Relaxed structures from a DFT study of F on O's site in amorphous In-Ga-Zn oxide (In:Ga:Zn = 5:1:6)

They can include metastable forms and reference structures, such as a clean host or a free molecule. Learned potentials proposed many of the starting structures, and made any amorphous part.

A periodic cell (FGa6In30O89Zn36, charge +1), relaxed in r2SCAN:
162
Lattice="12.7773 0 0 0 12.7773 0 0 0 12.7773" pbc="T T T"
O 12.552 4.014 0.148
In 1.989 4.609 0.098
Zn 5.132 8.67 0.11
O 7.637 0.189 0.288
Zn 4.198 12.043 0.331
In 1.088 8.514 0.608
Zn 9.068 11.621 0.629
In 8.418 5.199 0.672
O 7.841 7.131 0.84
O 9.265 9.762 0.806
O 4.295 4.118 0.863
Zn 5.064 2.356 1.103
O 10.209 1.859 1.262
O 10.477 5.522 1.359
O 2.553 12.568 1.409
Zn 11.756 12.76 1.501
O 6.825 2.303 1.739
O 12.549 10.87 1.676
In 11.417 3.384 1.84
In 11.059 9.378 1.793
In 1.969 1.878 1.935
O 5.526 8.789 1.994
O 5.358 11.946 1.996
Zn 6.807 0.409 2.087
O 2.004 4.192 2.199
O 12.709 1.612 2.325
O 10.054 12.162 2.294
In 6.424 6.934 2.407
O 1.901 8.909 2.462
Ga 3.778 4.739 2.572
O 7.495 5.027 2.584
O 4.423 6.414 2.618
O 12.251 7.617 2.693
O 3.9 1.858 2.78
Zn 3.729 8.313 2.806
Zn 9.547 1.188 3.017
Ga 11.15 6.183 3.017
Zn 5.934 10.352 3.071
Zn 1.103 10.74 3.051
Zn 7.438 3.186 3.267
In 3.681 12.354 3.312
O 11.953 4.569 3.424
O 7.947 0.229 3.708
O 9.361 3.009 3.731
O 10.222 9.526 3.725
O 4.068 10.329 3.835
Zn 9.051 11.243 3.758
Zn 1.014 4.313 3.925
O 1.543 12.452 4.105
Zn 0.058 1.128 4.243
O 7.439 10.136 4.247
O 3.927 4.212 4.333
Zn 8.326 5.467 4.34
O 9.896 6.599 4.274
O 7.195 7.158 4.337
Zn 8.721 8.403 4.296
In 0.926 7.845 4.371
O 1.416 2.511 4.537
Ga 4.496 2.417 4.564
O 3.128 7.704 4.679
O 4.968 0.493 4.758
O 0.616 9.974 4.82
O 6.354 2.775 4.919
O 1.341 5.793 5.138
O 11.205 1.223 5.258
In 7.05 0.803 5.458
In 11.333 9.772 5.521
In 10.104 3.138 5.661
In 3.441 5.823 5.728
In 3.69 9.447 5.68
O 9.556 11.156 5.784
O 12.105 7.875 5.872
O 8.385 4.649 6.145
Zn 10.724 6.542 6.096
In 1.21 11.663 6.104
Ga 1.998 2.313 6.244
O 3.809 2.222 6.352
O 11.255 4.675 6.404
O 5.499 5.688 6.398
In 6.786 7.26 6.421
O 8.568 8.417 6.387
In 7.582 10.349 6.395
Zn 6.562 3.962 6.467
O 3.169 11.261 6.474
Zn 4.37 12.737 6.52
O 8.662 1.564 6.649
Zn 0.296 5.236 6.697
O 5.515 8.935 6.735
In 10.407 12.76 6.762
O 6.487 12.093 6.856
O 12.062 11.272 6.952
O 1.284 0.816 7.151
O 1.099 3.525 7.295
O 2.585 8.291 7.253
O 3.279 5.085 7.707
F 10.815 2.273 7.794
Zn 8.864 5.289 7.977
O 10.222 6.724 8.022
Zn 4.499 2.362 8.331
O 6.032 3.517 8.332
O 4.38 0.382 8.441
Zn 5.078 5.244 8.392
In 12.744 2.281 8.451
O 0.721 6.129 8.458
O 7.47 6.727 8.533
In 4.297 8.48 8.482
O 8.021 10.13 8.475
Ga 1.333 7.903 8.568
In 8.944 8.253 8.628
Zn 12.608 10.469 8.73
Zn 5.763 11.806 8.679
O 9.791 0.02 8.816
In 8.727 1.821 8.774
O 1.652 10.988 8.924
In 2.303 0.192 9.075
O 8.927 3.84 9.241
In 2.027 4.42 9.219
Zn 11.736 6.552 9.222
O 12.468 8.515 9.225
O 4.673 10.296 9.365
O 2.914 2.358 9.532
O 4.86 6.794 9.523
O 0.328 0.83 9.826
O 2.557 8.313 9.944
O 0.187 3.67 10.007
In 9.014 11.091 10.014
O 11.256 10.794 10.059
Zn 6.606 6.922 10.391
O 6.849 11.867 10.387
O 7.557 1.817 10.622
Zn 7.431 3.832 10.587
Zn 10.412 4.033 10.637
O 9.404 8.916 10.617
In 2.823 10.365 10.644
In 11.421 12.745 10.688
O 10.927 5.858 10.811
O 10.777 2.097 10.92
Zn 3.273 6.863 10.928
Zn 5.945 10.198 10.864
O 2.951 4.958 11.039
Zn 11.394 9.076 10.988
O 2.709 12.498 11.184
Zn 3.315 1.633 11.341
O 6.65 5.285 11.486
O 6.654 8.554 11.46
Ga 6.585 0.497 11.559
In 0.114 2.321 11.649
O 9.615 12.341 11.64
O 8.937 3.796 12.1
O 1.391 10.088 12.124
O 4.447 10.377 12.162
O 4.98 1.084 12.283
In 9.136 1.687 12.308
Zn 5 5.399 12.403
Zn 8.396 8.547 12.383
O 12.542 0.339 12.491
O 2.046 2.435 12.619
In 11.861 6.118 12.609
O 4.138 7.086 12.599
O 11.771 8.319 12.737
Zn 1.301 11.915 12.743
O 1.126 6.527 12.773

A periodic cell (FGa6In30O89Zn36, charge +1), relaxed in HSE06:
162
Lattice="12.7773 0 0 0 12.7773 0 0 0 12.7773" pbc="T T T"
O 1.124 6.522 0.044
O 12.569 4.014 0.121
In 1.986 4.607 0.088
Zn 5.141 8.664 0.112
O 7.659 0.21 0.291
Zn 4.221 12.032 0.345
In 1.102 8.517 0.594
Zn 9.096 11.623 0.618
In 8.465 5.186 0.724
O 7.819 7.092 0.826
O 9.29 9.758 0.8
O 4.293 4.106 0.858
Zn 5.062 2.345 1.1
O 10.168 1.953 1.276
O 10.505 5.539 1.345
O 2.566 12.57 1.41
Zn 11.793 12.72 1.514
O 12.536 10.843 1.704
O 6.796 2.288 1.79
In 11.482 3.378 1.807
In 11.068 9.352 1.798
In 1.975 1.867 1.917
O 5.523 8.763 2.006
O 5.362 11.937 2.01
Zn 6.813 0.396 2.099
O 2.006 4.176 2.182
O 12.72 1.601 2.32
O 10.056 12.207 2.278
In 6.433 6.918 2.417
O 1.9 8.879 2.45
Ga 3.777 4.718 2.563
O 7.519 5.024 2.602
O 4.444 6.382 2.611
O 12.241 7.613 2.714
O 3.882 1.85 2.788
Zn 3.723 8.268 2.802
Zn 9.513 1.223 2.989
Ga 11.154 6.172 3.019
Zn 1.122 10.712 3.049
Zn 5.918 10.328 3.088
Zn 7.418 3.189 3.298
In 3.687 12.356 3.314
O 11.962 4.559 3.39
O 7.951 0.226 3.728
O 10.23 9.539 3.721
O 9.319 2.989 3.806
O 4.051 10.334 3.839
Zn 9.068 11.256 3.752
Zn 1.02 4.307 3.916
O 1.542 12.442 4.104
Zn 0.06 1.14 4.248
O 7.449 10.145 4.248
O 3.921 4.203 4.325
O 9.898 6.605 4.262
O 7.195 7.158 4.338
Zn 8.721 8.413 4.306
Zn 8.335 5.475 4.37
In 0.918 7.833 4.374
O 1.414 2.513 4.546
Ga 4.487 2.407 4.57
O 3.114 7.69 4.684
O 4.966 0.489 4.758
O 0.633 9.958 4.819
O 6.335 2.765 4.95
O 1.339 5.788 5.13
O 11.253 1.245 5.344
In 7.057 0.814 5.466
In 11.356 9.777 5.5
In 10.1 3.13 5.696
In 3.433 5.805 5.716
In 3.665 9.437 5.666
O 9.586 11.16 5.779
O 12.093 7.883 5.857
Zn 10.718 6.547 6.095
In 1.211 11.662 6.089
Ga 1.988 2.302 6.247
O 8.377 4.65 6.167
O 3.792 2.214 6.344
O 11.257 4.684 6.365
O 5.482 5.709 6.388
In 6.751 7.288 6.411
O 8.531 8.429 6.386
In 7.617 10.376 6.381
Zn 6.548 3.979 6.479
O 3.153 11.242 6.464
Zn 4.37 12.705 6.511
O 8.667 1.551 6.677
Zn 0.299 5.221 6.698
O 5.471 8.931 6.726
O 6.499 12.091 6.845
In 10.421 12.749 6.771
O 12.08 11.257 6.938
O 1.289 0.802 7.155
O 1.09 3.506 7.298
O 2.555 8.316 7.258
O 3.25 5.09 7.691
F 10.815 2.332 7.845
Zn 8.831 5.307 7.993
O 10.199 6.738 8.021
Zn 4.487 2.353 8.313
O 5.997 3.537 8.335
O 4.376 0.371 8.425
In 12.752 2.26 8.448
Zn 5.047 5.264 8.379
O 8.074 10.16 8.449
O 0.711 6.129 8.458
O 7.453 6.761 8.518
In 4.263 8.506 8.466
Ga 1.325 7.897 8.576
In 8.925 8.265 8.616
Zn 12.618 10.475 8.735
Zn 5.768 11.809 8.68
O 9.826 0.034 8.814
In 8.762 1.826 8.787
O 1.66 10.998 8.951
In 2.308 0.19 9.074
O 8.912 3.843 9.248
In 2.017 4.412 9.208
Zn 11.721 6.562 9.209
O 12.466 8.519 9.225
O 4.675 10.293 9.367
O 2.915 2.347 9.53
O 4.839 6.829 9.489
O 0.32 0.822 9.825
O 2.545 8.321 9.946
O 0.204 3.643 9.991
In 9.041 11.098 10.003
O 11.271 10.812 10.071
Zn 6.575 6.932 10.379
O 6.862 11.861 10.388
O 7.579 1.805 10.615
Zn 7.398 3.821 10.575
O 9.4 8.929 10.596
In 2.83 10.364 10.647
Zn 10.373 4.046 10.656
In 11.423 12.754 10.703
O 10.956 5.853 10.818
Zn 3.292 6.864 10.909
Zn 5.941 10.2 10.865
O 10.781 2.107 10.952
O 2.901 4.97 11.025
Zn 11.384 9.078 10.981
O 2.715 12.501 11.172
Zn 3.327 1.628 11.338
O 6.583 5.275 11.413
O 6.661 8.561 11.463
Ga 6.612 0.492 11.558
In 0.126 2.321 11.628
O 9.613 12.349 11.626
O 8.89 3.808 12.108
O 1.424 10.097 12.144
O 4.45 10.375 12.161
O 5.001 1.072 12.275
In 9.143 1.704 12.312
Zn 5 5.4 12.414
Zn 8.394 8.541 12.393
O 12.546 0.346 12.492
O 2.045 2.431 12.614
In 11.879 6.13 12.602
O 4.137 7.087 12.587
O 11.791 8.322 12.735
Zn 1.337 11.946 12.703

A periodic cell (FGa6In30O89Zn36, charge -1), relaxed in r2SCAN:
162
Lattice="12.7773 0 0 0 12.7773 0 0 0 12.7773" pbc="T T T"
O 12.59 4.002 0.029
Zn 5.037 5.685 0.047
In 1.999 4.577 0.067
O 1.129 6.5 0.09
Zn 5.123 8.727 0.104
O 7.661 0.172 0.35
Zn 4.253 12.035 0.356
In 1.166 8.519 0.515
In 8.466 5.261 0.728
Zn 9.127 11.629 0.702
O 4.223 4.108 0.808
O 8.01 7.227 0.946
O 9.329 9.773 0.85
Zn 5.038 2.37 1.079
O 10.548 5.547 1.341
O 2.59 12.537 1.382
O 10.008 2.087 1.517
Zn 11.843 12.656 1.493
O 6.786 2.313 1.717
In 11.524 3.398 1.728
O 12.601 10.804 1.657
In 11.11 9.331 1.817
In 1.991 1.842 1.881
O 5.565 8.805 1.982
O 5.413 11.973 2.023
Zn 6.879 0.438 2.156
O 12.732 1.585 2.229
O 1.992 4.16 2.184
O 4.517 6.359 2.3
O 10.126 12.228 2.309
In 6.531 7.001 2.449
O 1.971 8.905 2.366
O 7.425 5.057 2.542
Ga 3.761 4.723 2.561
O 12.282 7.613 2.711
Zn 3.76 8.254 2.701
O 3.895 1.867 2.783
Ga 11.193 6.16 3.022
Zn 1.187 10.688 3.002
Zn 5.992 10.367 3.083
Zn 7.355 3.208 3.239
Zn 9.734 1.279 3.268
In 3.713 12.351 3.315
O 12.01 4.544 3.351
O 8.028 0.359 3.764
O 10.268 9.587 3.75
O 4.125 10.315 3.806
Zn 9.155 11.346 3.818
Zn 1.038 4.275 3.937
O 9.13 3.403 4.001
O 1.569 12.41 4.066
Zn 0.051 1.107 4.162
O 9.908 6.655 4.213
O 7.524 10.212 4.237
O 3.909 4.272 4.323
Zn 8.463 5.357 4.308
Zn 8.764 8.431 4.283
O 7.249 7.193 4.352
In 0.94 7.803 4.364
O 1.407 2.459 4.515
O 3.167 7.622 4.544
Ga 4.453 2.447 4.577
O 4.965 0.506 4.779
O 0.683 9.907 4.76
O 11.021 1.278 4.871
O 6.291 2.826 4.921
O 1.325 5.766 5.15
In 7.062 0.884 5.505
In 11.377 9.765 5.532
In 3.837 9.302 5.603
In 10.123 3.105 5.77
In 3.369 5.84 5.835
O 12.123 7.861 5.881
O 9.648 11.287 5.854
Zn 10.639 6.626 6.105
In 1.325 11.544 6.061
Ga 1.953 2.246 6.244
O 11.218 4.774 6.168
O 3.762 2.278 6.327
O 8.132 5.149 6.313
Zn 6.507 4.042 6.436
In 6.945 7.122 6.443
O 8.674 8.459 6.403
In 7.683 10.38 6.394
O 3.271 11.072 6.444
O 5.381 5.772 6.494
Zn 4.414 12.595 6.498
O 8.563 1.788 6.697
Zn 0.225 5.154 6.672
O 5.622 8.844 6.708
O 6.519 12.091 6.836
In 10.66 0.044 6.879
O 12.191 11.145 6.934
O 1.436 0.654 7.066
O 2.715 8.022 7.171
O 0.904 3.36 7.254
O 3.192 4.892 7.726
F 10.457 3.026 8.04
O 10.209 6.736 8.056
In 12.363 2.018 8.225
Zn 8.789 5.35 8.174
Zn 4.462 2.307 8.255
O 6.008 3.433 8.256
O 4.379 0.319 8.389
Zn 4.982 5.116 8.418
O 0.687 6.074 8.396
In 4.419 8.364 8.439
Ga 1.399 7.809 8.512
O 8.011 10.175 8.495
O 7.472 6.865 8.677
In 8.978 8.32 8.665
Zn 12.686 10.425 8.736
Zn 5.796 11.784 8.672
In 8.56 1.982 8.808
O 9.641 0.168 8.909
O 1.731 10.947 8.871
In 2.272 0.194 9.04
In 1.824 4.233 9.138
Zn 11.748 6.56 9.213
O 12.56 8.481 9.228
O 4.765 10.202 9.329
O 2.919 2.298 9.519
O 8.698 3.978 9.478
O 4.883 6.669 9.553
O 0.316 0.806 9.798
O 12.731 3.511 9.817
O 2.641 8.268 9.848
O 11.261 10.824 9.977
In 8.991 11.185 10.016
O 6.836 11.893 10.418
Zn 6.6 6.882 10.48
Zn 10.437 3.994 10.613
O 9.419 8.99 10.648
In 2.901 10.329 10.565
In 11.389 12.765 10.691
O 7.519 1.876 10.773
O 10.94 5.847 10.795
Zn 3.277 6.728 10.825
Zn 6.012 10.175 10.848
Zn 7.395 3.875 10.93
O 2.668 4.934 10.92
Zn 11.409 9.144 10.983
O 10.76 2.078 11.087
O 2.732 12.472 11.126
Zn 3.347 1.593 11.309
In 0.158 2.29 11.523
O 6.675 8.546 11.528
Ga 6.604 0.498 11.627
O 9.639 12.316 11.712
O 6.642 5.386 11.795
O 1.437 10.087 12.027
O 4.492 10.421 12.126
O 8.992 3.819 12.207
O 4.971 1.058 12.313
Zn 8.45 8.585 12.407
O 12.567 0.305 12.476
In 9.147 1.704 12.458
O 4.001 7.241 12.506
O 2.055 2.391 12.571
In 11.886 6.141 12.573
Zn 1.371 11.932 12.627
O 11.821 8.34 12.701

A periodic cell (FGa6In30O89Zn36, charge -1), relaxed in HSE06:
162
Lattice="12.7773 0 0 0 12.7773 0 0 0 12.7773" pbc="T T T"
O 12.594 3.997 0.019
In 1.984 4.576 0.058
O 1.125 6.5 0.101
Zn 5.137 8.709 0.109
O 7.687 0.194 0.348
Zn 4.278 12.026 0.367
In 1.162 8.519 0.504
In 8.484 5.254 0.737
Zn 9.146 11.623 0.692
O 4.227 4.095 0.81
O 7.97 7.198 0.916
O 9.348 9.763 0.85
Zn 5.041 2.354 1.084
O 10.555 5.567 1.328
O 2.609 12.542 1.382
O 10.021 2.119 1.515
Zn 11.855 12.65 1.499
O 6.773 2.306 1.749
In 11.555 3.393 1.715
O 12.585 10.8 1.683
In 11.118 9.325 1.826
In 2.003 1.834 1.856
O 5.557 8.788 1.998
O 5.426 11.972 2.04
Zn 6.897 0.435 2.166
O 12.756 1.588 2.22
O 1.992 4.15 2.162
O 4.519 6.346 2.339
O 1.982 8.903 2.331
O 10.118 12.251 2.299
In 6.525 6.984 2.445
Ga 3.756 4.716 2.548
O 7.443 5.06 2.538
O 12.28 7.614 2.731
Zn 3.746 8.217 2.701
O 3.879 1.859 2.789
Ga 11.191 6.159 3.017
Zn 1.205 10.662 2.994
Zn 5.982 10.348 3.102
Zn 9.729 1.302 3.264
Zn 7.342 3.222 3.257
O 12.017 4.548 3.321
In 3.725 12.357 3.317
O 8.032 0.375 3.791
O 10.277 9.592 3.753
O 4.12 10.329 3.826
Zn 9.175 11.361 3.82
Zn 1.041 4.266 3.922
O 9.112 3.408 4.037
O 1.578 12.397 4.062
Zn 0.058 1.123 4.155
O 9.909 6.656 4.206
O 7.54 10.238 4.248
O 3.88 4.263 4.307
Zn 8.464 5.365 4.323
O 7.241 7.209 4.336
Zn 8.761 8.442 4.298
In 0.919 7.786 4.39
O 1.4 2.462 4.538
Ga 4.438 2.448 4.584
O 3.121 7.62 4.556
O 4.949 0.514 4.794
O 0.694 9.89 4.753
O 11.021 1.293 4.854
O 6.268 2.833 4.93
O 1.31 5.752 5.152
In 7.056 0.911 5.514
In 11.404 9.766 5.512
In 3.809 9.29 5.597
In 10.127 3.077 5.776
In 3.352 5.818 5.812
O 12.101 7.864 5.874
O 9.706 11.298 5.86
In 1.339 11.542 6.04
Zn 10.632 6.61 6.106
O 11.205 4.755 6.161
Ga 1.952 2.238 6.256
O 3.753 2.31 6.33
O 8.088 5.199 6.316
In 6.901 7.141 6.421
O 8.623 8.477 6.405
In 7.746 10.428 6.387
O 3.26 11.05 6.45
Zn 6.495 4.048 6.455
O 5.347 5.78 6.466
Zn 4.422 12.556 6.498
O 8.503 1.863 6.72
Zn 0.218 5.125 6.682
O 5.555 8.813 6.708
O 6.539 12.098 6.825
In 10.746 0.024 6.899
O 12.233 11.113 6.924
O 1.471 0.634 7.065
O 2.664 8.059 7.187
O 0.9 3.337 7.272
O 3.144 4.933 7.719
F 10.487 3.012 8.04
O 10.181 6.757 8.054
In 12.379 1.994 8.234
Zn 4.462 2.302 8.249
Zn 8.752 5.368 8.171
O 5.964 3.481 8.274
O 4.39 0.314 8.379
Zn 4.939 5.153 8.395
O 0.66 6.067 8.406
In 4.367 8.386 8.432
Ga 1.38 7.793 8.528
O 8.044 10.203 8.479
O 7.45 6.882 8.669
In 8.941 8.327 8.652
Zn 12.704 10.424 8.748
Zn 5.806 11.78 8.675
In 8.619 1.971 8.814
O 9.656 0.159 8.907
O 1.743 10.958 8.909
In 2.286 0.191 9.042
In 1.82 4.229 9.142
Zn 11.72 6.571 9.204
O 12.55 8.481 9.236
O 4.758 10.2 9.334
O 2.923 2.292 9.519
O 8.721 3.968 9.46
O 4.859 6.705 9.535
O 0.322 0.795 9.808
O 12.751 3.485 9.82
O 2.615 8.271 9.864
O 11.275 10.837 9.984
In 9.013 11.189 10.008
O 6.85 11.885 10.425
Zn 6.572 6.897 10.47
Zn 10.432 3.997 10.624
O 9.415 8.998 10.625
In 2.902 10.328 10.577
In 11.4 12.763 10.705
O 7.55 1.863 10.757
O 10.962 5.842 10.807
Zn 3.279 6.738 10.831
Zn 7.406 3.863 10.897
O 2.65 4.942 10.922
Zn 5.996 10.181 10.853
Zn 11.399 9.138 10.974
O 10.769 2.073 11.102
O 2.748 12.473 11.122
Zn 3.359 1.587 11.309
In 0.166 2.282 11.518
O 6.68 8.558 11.525
Ga 6.634 0.501 11.621
O 6.634 5.369 11.737
O 9.647 12.313 11.704
O 1.453 10.089 12.043
O 4.488 10.407 12.136
O 8.977 3.816 12.212
O 4.998 1.05 12.304
Zn 8.448 8.584 12.408
O 12.576 0.305 12.477
In 9.164 1.711 12.464
O 4.037 7.204 12.51
O 2.055 2.392 12.563
In 11.894 6.148 12.574
Zn 1.394 11.944 12.613
O 11.83 8.342 12.705
Zn 5.048 5.628 12.77
